Relaxed structures from a DFT study of interstitial H at the extrinsic stacking fault on (111) in Si (Fd-3m)

They can include metastable forms, forms that only their symmetry keeps from distorting, and reference structures, such as a clean host or a free molecule. Many lattices were held, and may come from another functional. Learned potentials proposed many of the starting structures, and made any amorphous part.

A periodic cell with the fault and a point defect at one site (1 H and 240 Si atoms, charge +1), relaxed in r2SCAN:
241
Lattice="11.54 -6.6626 0 0 13.3252 0 0 0 31.4439" pbc="T T T"
Si 5.772 -3.328 2.339
Si 9.619 -3.329 2.339
Si 0.002 0.003 2.339
Si 3.848 0.003 2.339
Si 7.695 0.003 2.339
Si 1.925 3.334 2.339
Si 5.772 3.334 2.339
Si 9.619 3.334 2.339
Si 0.002 6.665 2.339
Si 3.849 6.665 2.339
Si 7.696 6.666 2.339
Si 1.925 9.997 2.339
Si 7.695 -4.439 3.12
Si 1.925 -1.107 3.12
Si 5.772 -1.107 3.119
Si 9.619 -1.108 3.12
Si 0.002 2.224 3.121
Si 3.849 2.224 3.12
Si 7.696 2.224 3.12
Si 1.926 5.555 3.12
Si 5.773 5.556 3.119
Si 9.619 5.555 3.12
Si 0.002 8.886 3.12
Si 3.848 8.887 3.12
Si 7.694 -4.438 5.474
Si 1.925 -1.108 5.474
Si 5.771 -1.107 5.472
Si 9.618 -1.108 5.473
Si 0.002 2.224 5.474
Si 3.85 2.224 5.474
Si 7.696 2.224 5.473
Si 1.926 5.554 5.473
Si 5.773 5.556 5.472
Si 9.618 5.555 5.474
Si 0.002 8.885 5.474
Si 3.848 8.886 5.473
Si 9.618 -5.549 6.254
Si 3.849 -2.218 6.255
Si 7.694 -2.217 6.253
Si 1.926 1.114 6.254
Si 5.774 1.114 6.254
Si 9.619 1.112 6.254
Si 0.002 4.445 6.254
Si 3.851 4.446 6.254
Si 7.695 4.444 6.255
Si 1.926 7.774 6.254
Si 5.771 7.777 6.254
Si 0.002 11.106 6.254
Si 9.616 -5.548 8.607
Si 3.85 -2.219 8.608
Si 7.691 -2.215 8.606
Si 1.928 1.114 8.607
Si 5.776 1.115 8.608
Si 9.619 1.109 8.608
Si 0.002 4.446 8.608
Si 3.853 4.447 8.607
Si 7.694 4.444 8.609
Si 1.926 7.771 8.608
Si 5.768 7.778 8.608
Si 0.002 11.103 8.607
Si 5.772 -3.328 9.394
Si 9.615 -3.325 9.382
Si 0.002 0.002 9.381
Si 3.854 0.004 9.384
Si 7.696 0.003 9.395
Si 1.93 3.337 9.383
Si 5.773 3.334 9.394
Si 9.618 3.329 9.385
Si 0.002 6.664 9.394
Si 3.849 6.665 9.395
Si 7.691 6.666 9.385
Si 1.927 9.992 9.384
Si 5.77 -3.328 11.748
Si 9.606 -3.32 11.732
Si 0.002 0.002 11.733
Si 3.862 0.007 11.735
Si 7.695 0.002 11.75
Si 1.938 3.343 11.732
Si 5.774 3.334 11.748
Si 9.617 3.319 11.735
Si 0.002 6.662 11.748
Si 3.849 6.664 11.75
Si 7.683 6.669 11.735
Si 1.927 9.982 11.734
Si 7.694 -4.439 12.533
Si 1.94 -1.117 12.492
Si 5.774 -1.109 12.54
Si 9.618 -1.107 12.539
Si 0.002 2.242 12.485
Si 3.85 2.223 12.533
Si 7.694 2.221 12.539
Si 9.605 5.546 12.494
Si 1.927 5.556 12.539
Si 5.771 5.553 12.54
Si 0.002 8.883 12.533
Si 3.851 8.884 12.539
Si 7.688 -4.437 14.907
Si 1.987 -1.146 14.863
Si 5.773 -1.11 14.915
Si 9.617 -1.11 14.914
Si 3.856 2.225 14.907
Si 7.694 2.218 14.914
Si 0.002 2.292 14.853
Si 9.558 5.517 14.866
Si 1.927 5.553 14.915
Si 5.77 5.552 14.915
Si 0.002 8.874 14.907
Si 3.85 8.881 14.914
Si 0.002 0 15.304
Si 5.767 -3.329 15.708
Si 9.605 -3.332 15.706
Si 3.856 0.012 15.708
Si 7.695 -0.001 15.709
Si 1.938 3.33 15.706
Si 5.776 3.333 15.709
Si 9.624 3.316 15.707
Si 0.002 6.656 15.708
Si 3.848 6.662 15.709
Si 7.686 6.675 15.708
Si 1.919 9.98 15.707
H 0.023 0.085 16.884
Si 5.776 -3.335 18.06
Si 9.626 -3.32 18.06
Si 3.856 -0.012 18.062
Si 7.695 -0.001 18.059
Si 1.918 3.342 18.061
Si 5.768 3.328 18.06
Si 9.603 3.328 18.06
Si 0.002 6.667 18.059
Si 3.849 6.662 18.059
Si 7.687 6.651 18.062
Si 1.941 9.992 18.06
Si 0.002 0 18.463
Si 9.557 -5.517 18.909
Si 3.857 -2.225 18.86
Si 7.695 -2.22 18.852
Si 1.986 1.145 18.913
Si 5.774 1.109 18.853
Si 9.617 1.107 18.853
Si 0.002 4.45 18.861
Si 3.849 4.443 18.853
Si 7.687 4.437 18.86
Si 1.927 7.771 18.853
Si 5.769 7.772 18.854
Si 0.002 11.034 18.9
Si 3.85 -2.221 21.234
Si 7.694 -2.219 21.228
Si 5.774 1.111 21.229
Si 9.618 1.109 21.228
Si 0.002 4.443 21.235
Si 3.85 4.444 21.228
Si 7.694 4.441 21.234
Si 1.926 7.772 21.228
Si 5.77 7.774 21.229
Si 9.603 -5.543 21.279
Si 1.942 1.12 21.282
Si 0.002 11.09 21.272
Si 5.774 -3.332 22.02
Si 9.617 -3.316 22.034
Si 0.003 0.001 22.035
Si 3.863 -0.005 22.035
Si 7.696 0 22.018
Si 1.928 3.347 22.035
Si 5.771 3.331 22.02
Si 9.609 3.324 22.032
Si 0.002 6.665 22.02
Si 3.849 6.663 22.018
Si 7.682 6.657 22.034
Si 1.936 9.986 22.032
Si 5.772 -3.331 24.373
Si 9.617 -3.326 24.384
Si 0.002 0 24.387
Si 3.854 -0.001 24.385
Si 7.695 0 24.372
Si 1.927 3.337 24.385
Si 5.771 3.332 24.374
Si 9.616 3.329 24.382
Si 0.002 6.664 24.374
Si 3.849 6.663 24.373
Si 7.69 6.662 24.384
Si 1.928 9.992 24.382
Si 7.694 -4.44 25.159
Si 1.928 -1.111 25.16
Si 5.776 -1.112 25.161
Si 9.619 -1.105 25.16
Si 0.002 2.225 25.16
Si 3.85 2.222 25.159
Si 7.692 2.219 25.159
Si 1.926 5.558 25.161
Si 5.768 5.551 25.16
Si 9.616 5.551 25.16
Si 0.002 8.883 25.158
Si 3.852 8.882 25.159
Si 7.695 -4.44 27.513
Si 1.926 -1.109 27.513
Si 5.774 -1.11 27.514
Si 9.619 -1.107 27.514
Si 0.002 2.223 27.513
Si 3.849 2.223 27.513
Si 7.694 2.222 27.513
Si 1.925 5.556 27.514
Si 5.77 5.553 27.514
Si 9.618 5.553 27.513
Si 0.002 8.885 27.512
Si 3.85 8.884 27.513
Si 9.619 -5.55 28.293
Si 3.85 -2.22 28.294
Si 7.697 -2.219 28.295
Si 1.926 1.112 28.293
Si 5.772 1.112 28.295
Si 9.618 1.113 28.295
Si 0.002 4.445 28.294
Si 3.848 4.443 28.296
Si 7.694 4.443 28.294
Si 1.926 7.776 28.295
Si 5.773 7.774 28.295
Si 0.002 11.106 28.293
Si 9.619 -5.55 30.647
Si 3.849 -2.219 30.648
Si 7.696 -2.219 30.649
Si 1.925 1.113 30.647
Si 5.772 1.113 30.648
Si 9.619 1.113 30.648
Si 0.002 4.444 30.648
Si 3.848 4.444 30.649
Si 7.695 4.444 30.648
Si 1.925 7.776 30.649
Si 5.772 7.775 30.648
Si 0.002 11.107 30.647
Si 5.772 -3.329 31.43
Si 9.619 -3.329 31.43
Si 0.002 0.003 31.429
Si 3.849 0.003 31.429
Si 7.696 0.003 31.429
Si 1.925 3.334 31.43
Si 5.772 3.334 31.43
Si 9.619 3.334 31.429
Si 0.002 6.665 31.429
Si 3.849 6.665 31.43
Si 7.696 6.665 31.429
Si 1.926 9.997 31.429

A periodic cell with the fault and a point defect at one site (1 H and 240 Si atoms, charge +1), relaxed in r2SCAN:
241
Lattice="11.54 -6.6626 0 0 13.3252 0 0 0 31.4439" pbc="T T T"
Si 9.614 -3.327 -0.002
Si 3.93 -0.024 0
Si 1.942 3.408 0
Si 1.927 9.986 -0.002
Si 11.208 6.467 0.122
Si 9.601 -3.334 2.35
Si 7.683 -0.01 2.347
Si 11.53 -0.01 2.344
Si 5.767 3.327 2.346
Si 3.836 6.655 2.346
Si 1.915 9.977 2.35
Si 5.759 9.986 2.345
Si 3.84 0.001 2.354
Si 1.923 3.321 2.354
Si 9.604 3.312 2.352
Si 11.506 6.64 2.428
Si 7.673 6.658 2.352
Si 11.525 -4.437 3.132
Si 5.761 -1.121 3.134
Si 9.607 -1.115 3.135
Si 3.847 2.219 3.137
Si 7.681 2.208 3.138
Si 11.531 2.209 3.135
Si 1.912 5.546 3.134
Si 5.755 5.545 3.137
Si 3.84 8.873 3.135
Si 7.681 8.878 3.135
Si 1.923 12.195 3.132
Si 9.572 5.524 3.165
Si 11.532 -4.449 5.49
Si 5.76 -1.118 5.489
Si 9.607 -1.117 5.489
Si 3.84 2.214 5.492
Si 7.683 2.211 5.492
Si 11.531 2.212 5.489
Si 1.914 5.544 5.489
Si 5.758 5.545 5.492
Si 9.597 5.538 5.514
Si 3.838 8.875 5.49
Si 7.683 8.877 5.49
Si 1.916 12.208 5.49
Si 7.684 -2.228 6.273
Si 11.53 -2.227 6.273
Si 1.916 1.104 6.271
Si 5.761 1.101 6.275
Si 9.608 1.103 6.274
Si 3.837 4.435 6.275
Si 7.674 4.429 6.285
Si 11.532 4.432 6.273
Si 1.915 7.765 6.273
Si 5.761 7.766 6.274
Si 9.606 7.768 6.273
Si 3.839 11.095 6.273
Si 7.684 -2.227 8.628
Si 11.532 -2.229 8.628
Si 1.915 1.103 8.627
Si 5.761 1.103 8.63
Si 9.609 1.103 8.629
Si 3.838 4.434 8.63
Si 7.682 4.433 8.637
Si 11.533 4.435 8.628
Si 1.916 7.765 8.627
Si 5.762 7.766 8.629
Si 9.609 7.767 8.628
Si 3.838 11.097 8.628
Si 9.608 -3.337 9.41
Si 3.839 -0.007 9.411
Si 7.686 -0.007 9.411
Si 11.532 -0.007 9.41
Si 1.915 3.324 9.41
Si 5.759 3.323 9.415
Si 9.61 3.324 9.411
Si 3.839 6.656 9.411
Si 7.686 6.657 9.411
Si 11.533 6.656 9.41
Si 1.916 9.986 9.411
Si 5.762 9.987 9.41
Si 9.61 -3.338 11.763
Si 3.84 -0.007 11.763
Si 7.687 -0.007 11.763
Si 11.534 -0.007 11.762
Si 1.917 3.325 11.763
Si 5.762 3.324 11.766
Si 9.611 3.324 11.763
Si 3.841 6.656 11.763
Si 7.688 6.657 11.763
Si 11.534 6.656 11.762
Si 1.917 9.987 11.763
Si 5.763 9.988 11.763
Si 11.534 -4.448 12.548
Si 5.764 -1.116 12.549
Si 9.611 -1.117 12.548
Si 3.84 2.214 12.55
Si 7.688 2.214 12.549
Si 11.535 2.214 12.548
Si 1.918 5.546 12.548
Si 5.764 5.546 12.549
Si 9.611 5.546 12.548
Si 3.841 8.877 12.549
Si 7.687 8.878 12.548
Si 1.917 12.208 12.548
Si 11.537 -4.447 14.921
Si 5.766 -1.116 14.922
Si 9.613 -1.116 14.922
Si 3.843 2.215 14.923
Si 7.69 2.215 14.922
Si 11.537 2.215 14.921
Si 1.92 5.547 14.921
Si 5.766 5.547 14.922
Si 9.614 5.547 14.921
Si 3.843 8.879 14.922
Si 7.69 8.878 14.921
Si 1.92 12.209 14.921
Si 9.613 -3.337 15.707
Si 3.843 -0.005 15.707
Si 7.69 -0.006 15.707
Si 11.537 -0.005 15.707
Si 1.919 3.326 15.707
Si 5.766 3.326 15.707
Si 9.614 3.326 15.706
Si 3.843 6.658 15.707
Si 7.69 6.658 15.706
Si 11.537 6.657 15.707
Si 1.92 9.989 15.707
Si 5.767 9.989 15.707
Si 9.616 -3.336 18.057
Si 3.845 -0.004 18.058
Si 7.692 -0.005 18.057
Si 1.922 3.327 18.058
Si 5.769 3.327 18.058
Si 9.617 3.327 18.056
Si -0.001 6.659 18.057
Si 3.845 6.659 18.057
Si 7.693 6.659 18.056
Si 1.923 9.99 18.057
Si 5.769 9.989 18.057
Si -0.001 13.321 18.057
Si 7.692 -2.226 18.842
Si 11.538 -2.225 18.842
Si 1.922 1.106 18.843
Si 5.769 1.106 18.842
Si 9.615 1.106 18.842
Si 3.845 4.438 18.842
Si 7.693 4.438 18.839
Si 1.922 7.769 18.842
Si 5.769 7.768 18.842
Si 9.616 7.769 18.842
Si -0.001 11.1 18.842
Si 3.846 11.1 18.842
Si 7.695 -2.224 21.216
Si 1.925 1.108 21.216
Si 5.771 1.107 21.215
Si 9.618 1.108 21.215
Si 0.001 4.44 21.215
Si 3.848 4.439 21.215
Si 7.698 4.441 21.211
Si 1.924 7.77 21.216
Si 5.771 7.77 21.215
Si 9.619 7.771 21.215
Si 0.002 11.102 21.215
Si 3.849 11.101 21.215
Si 9.619 -3.334 22.001
Si 3.848 -0.004 22.001
Si 7.695 -0.003 22.001
Si 1.924 3.329 22.001
Si 5.775 3.331 21.994
Si 9.619 3.329 22
Si 0.001 6.661 22.002
Si 3.848 6.66 22.001
Si 7.696 6.661 22
Si 1.926 9.992 22.001
Si 5.772 9.991 22.002
Si 0.002 13.323 22.002
Si 5.783 3.336 24.343
Si 5.773 -3.333 24.355
Si 9.619 -3.331 24.354
Si 0.002 -0.002 24.356
Si 3.851 -0.004 24.354
Si 7.697 -0.001 24.353
Si 1.926 3.332 24.354
Si 9.621 3.329 24.352
Si 0.002 6.662 24.354
Si 3.849 6.661 24.353
Si 7.696 6.663 24.353
Si 1.927 9.991 24.354
Si 7.697 -4.443 25.137
Si 5.775 -1.113 25.137
Si 9.62 -1.111 25.137
Si 0.002 2.219 25.136
Si 3.86 2.225 25.114
Si 7.699 2.22 25.135
Si 1.926 5.552 25.137
Si 5.774 5.553 25.135
Si 9.618 5.55 25.135
Si 0.004 8.883 25.138
Si 3.851 8.881 25.137
Si 1.925 12.212 25.137
Si 7.697 -4.44 27.492
Si 11.536 -4.43 27.494
Si 5.778 -1.113 27.491
Si 9.618 -1.109 27.491
Si 3.886 2.24 27.463
Si 7.703 2.22 27.489
Si 9.611 5.546 27.489
Si 1.927 5.556 27.491
Si 5.776 5.557 27.489
Si 0.006 8.881 27.493
Si 3.851 8.879 27.491
Si 1.933 12.201 27.495
Si 1.951 1.123 28.198
Si 3.858 -2.226 28.277
Si 7.7 -2.222 28.282
Si 5.785 1.107 28.274
Si 9.622 1.11 28.28
Si 0.003 4.45 28.276
Si 7.691 4.438 28.281
Si 11.535 4.444 28.272
Si 3.853 4.452 28.274
Si 1.928 7.775 28.282
Si 5.775 7.774 28.28
Si 9.619 7.764 28.271
Si 2.251 1.296 30.504
Si 7.69 -2.229 30.636
Si 11.531 -2.22 30.628
Si 5.817 1.116 30.63
Si 9.617 1.085 30.634
Si 7.686 4.435 30.636
Si 11.513 4.355 30.626
Si 3.875 4.473 30.63
Si 1.918 7.77 30.636
Si 5.751 7.781 30.634
Si 9.534 7.791 30.625
Si 3.845 11.093 30.628
H 0.977 0.527 31.043
Si 7.71 -0.018 31.436
Si 5.772 3.33 31.435
Si 9.582 3.29 31.441
Si 7.646 6.65 31.44
Si 0.001 6.659 31.434
Si 3.842 6.679 31.436
Si 5.768 9.992 31.434

A periodic cell with the fault and a point defect at one site (1 H and 240 Si atoms, charge +1), relaxed in r2SCAN:
241
Lattice="11.54 -6.6626 0 0 13.3252 0 0 0 31.4439" pbc="T T T"
H 0.072 0.017 1.162
Si 5.765 -3.325 2.339
Si 9.602 -3.327 2.342
Si 3.851 0.015 2.341
Si 7.692 0.004 2.339
Si 1.936 3.334 2.34
Si 5.773 3.337 2.339
Si 9.623 3.321 2.34
Si 0 6.661 2.339
Si 3.846 6.666 2.339
Si 7.683 6.679 2.341
Si 1.916 9.987 2.342
Si 0 0.004 2.746
Si 7.685 -4.433 3.137
Si 5.77 -1.107 3.13
Si 9.616 -1.105 3.131
Si 3.854 2.228 3.138
Si 7.692 2.223 3.13
Si 1.923 5.557 3.13
Si 5.767 5.555 3.131
Si 0 8.878 3.137
Si 3.847 8.886 3.13
Si 1.983 -1.142 3.192
Si -0.001 2.295 3.189
Si 9.555 5.521 3.181
Si 7.69 -4.437 5.492
Si 1.939 -1.117 5.543
Si 5.771 -1.106 5.487
Si 9.616 -1.107 5.488
Si 0 2.241 5.54
Si 3.85 2.226 5.492
Si 7.694 2.223 5.487
Si 9.604 5.548 5.535
Si 1.925 5.555 5.487
Si 5.769 5.556 5.488
Si 0 8.882 5.492
Si 3.846 8.885 5.488
Si 9.609 -5.545 6.288
Si 3.866 -2.229 6.297
Si 7.694 -2.216 6.275
Si 1.932 1.118 6.289
Si 5.772 1.112 6.275
Si 9.615 1.113 6.275
Si 3.847 4.446 6.275
Si 7.677 4.435 6.293
Si 0.001 4.465 6.296
Si 1.925 7.775 6.275
Si 5.769 7.775 6.275
Si 0 11.098 6.288
Si 9.614 -5.55 8.641
Si 3.854 -2.223 8.646
Si 7.694 -2.219 8.631
Si 1.926 1.113 8.642
Si 5.771 1.112 8.631
Si 9.616 1.111 8.631
Si 3.847 4.444 8.631
Si 7.688 4.44 8.644
Si 0.001 4.45 8.646
Si 1.924 7.774 8.63
Si 5.769 7.774 8.631
Si 0 11.103 8.641
Si 5.776 -3.333 9.42
Si 9.616 -3.327 9.417
Si 0 0.001 9.416
Si 3.851 0.001 9.418
Si 7.694 0.001 9.414
Si 1.925 3.336 9.418
Si 5.766 3.33 9.419
Si 9.615 3.33 9.417
Si 0.001 6.67 9.42
Si 3.847 6.664 9.414
Si 7.691 6.663 9.417
Si 1.926 9.993 9.417
Si 5.773 -3.332 11.771
Si 9.616 -3.33 11.769
Si 0 0 11.768
Si 3.848 0 11.769
Si 7.694 0.001 11.766
Si 1.924 3.333 11.769
Si 5.768 3.33 11.77
Si 9.616 3.331 11.769
Si 0.001 6.666 11.77
Si 3.847 6.663 11.766
Si 7.692 6.663 11.769
Si 1.925 9.993 11.769
Si 7.695 -4.442 12.555
Si 1.924 -1.11 12.552
Si 5.772 -1.11 12.553
Si 9.617 -1.109 12.552
Si 0 2.222 12.552
Si 3.846 2.221 12.555
Si 7.693 2.221 12.552
Si 1.924 5.554 12.553
Si 5.77 5.552 12.552
Si 9.617 5.552 12.552
Si 0.001 8.885 12.555
Si 3.849 8.883 12.552
Si 7.695 -4.442 14.926
Si 1.924 -1.111 14.924
Si 5.771 -1.11 14.925
Si 9.617 -1.11 14.924
Si 0.001 2.221 14.924
Si 3.847 2.221 14.926
Si 7.694 2.221 14.924
Si 1.924 5.552 14.925
Si 5.771 5.552 14.925
Si 9.618 5.552 14.924
Si 0.001 8.884 14.926
Si 3.848 8.883 14.924
Si 5.771 -3.331 15.709
Si 9.617 -3.331 15.709
Si 0.001 0 15.709
Si 3.847 0 15.709
Si 7.694 0 15.709
Si 1.924 3.331 15.709
Si 5.771 3.331 15.709
Si 9.617 3.331 15.708
Si 0.001 6.663 15.709
Si 3.847 6.662 15.709
Si 7.694 6.662 15.709
Si 1.924 9.994 15.709
Si 5.771 -3.331 18.058
Si 9.618 -3.331 18.058
Si 0.001 0.001 18.059
Si 3.848 0.001 18.059
Si 7.694 0 18.058
Si 1.925 3.332 18.059
Si 5.771 3.332 18.058
Si 9.618 3.332 18.058
Si 0.001 6.663 18.058
Si 3.848 6.663 18.058
Si 7.695 6.663 18.058
Si 1.924 9.994 18.058
Si 9.618 -5.552 18.843
Si 3.847 -2.22 18.841
Si 7.694 -2.22 18.842
Si 1.924 1.111 18.843
Si 5.771 1.111 18.842
Si 9.617 1.111 18.842
Si 0.001 4.442 18.841
Si 3.848 4.442 18.842
Si 7.695 4.442 18.841
Si 1.924 7.773 18.842
Si 5.771 7.773 18.842
Si 0.001 11.105 18.842
Si 9.618 -5.55 21.215
Si 3.847 -2.219 21.212
Si 7.694 -2.219 21.214
Si 1.926 1.112 21.215
Si 5.773 1.112 21.214
Si 9.618 1.111 21.214
Si 0.001 4.442 21.212
Si 3.849 4.443 21.214
Si 7.696 4.444 21.212
Si 1.925 7.773 21.214
Si 5.771 7.775 21.214
Si 0.002 11.105 21.215
Si 5.77 -3.329 21.997
Si 9.618 -3.329 21.999
Si 0.002 0.002 22
Si 3.85 0.001 21.999
Si 7.695 0.002 22.001
Si 1.925 3.334 21.999
Si 5.774 3.334 21.996
Si 9.618 3.332 21.999
Si 0.002 6.662 21.997
Si 3.848 6.664 22.001
Si 7.694 6.664 21.999
Si 1.926 9.994 21.998
Si 5.767 -3.326 24.348
Si 9.616 -3.326 24.35
Si 5.777 3.337 24.347
Si 0.002 6.659 24.348
Si 1.926 9.993 24.35
Si 0.002 0.002 24.352
Si 3.851 0.003 24.35
Si 7.695 0.002 24.353
Si 1.927 3.336 24.35
Si 9.618 3.331 24.35
Si 3.849 6.665 24.353
Si 7.692 6.666 24.35
Si 7.69 -4.436 25.124
Si 1.927 -1.109 25.127
Si 5.773 -1.108 25.136
Si 9.618 -1.107 25.136
Si 0.001 2.226 25.127
Si 3.855 2.227 25.121
Si 7.695 2.223 25.136
Si 1.926 5.556 25.137
Si 5.771 5.555 25.136
Si 9.616 5.554 25.128
Si 0.002 8.88 25.123
Si 3.849 8.885 25.136
Si 7.678 -4.429 27.475
Si 1.932 -1.112 27.48
Si 5.773 -1.106 27.492
Si 9.616 -1.106 27.492
Si 0.001 2.233 27.48
Si 3.867 2.235 27.471
Si 7.695 2.222 27.492
Si 1.926 5.556 27.492
Si 5.77 5.557 27.492
Si 9.61 5.551 27.481
Si 0.001 8.867 27.473
Si 3.848 8.885 27.492
Si 9.605 -5.541 28.233
Si 1.941 1.123 28.225
Si 0.001 11.091 28.231
Si 3.852 -2.219 28.275
Si 7.695 -2.216 28.279
Si 5.773 1.113 28.279
Si 9.617 1.113 28.279
Si 0.001 4.449 28.275
Si 3.848 4.447 28.279
Si 7.691 4.443 28.275
Si 1.926 7.776 28.28
Si 5.77 7.776 28.279
Si 9.556 -5.514 30.586
Si 3.854 -2.221 30.629
Si 7.692 -2.216 30.637
Si 1.984 1.149 30.575
Si 5.771 1.114 30.637
Si 9.616 1.112 30.636
Si 3.847 4.446 30.636
Si 7.685 4.441 30.629
Si 0 4.454 30.629
Si 1.924 7.776 30.637
Si 5.767 7.777 30.636
Si 0 11.038 30.583
Si 0 0.004 31.024
Si 5.774 -3.33 31.428
Si 9.623 -3.314 31.428
Si 3.852 -0.008 31.426
Si 7.693 0.004 31.428
Si 1.916 3.346 31.426
Si 5.766 3.332 31.428
Si 9.602 3.334 31.426
Si 0 6.671 31.428
Si 3.846 6.666 31.428
Si 7.684 6.654 31.427
Si 1.938 9.998 31.428
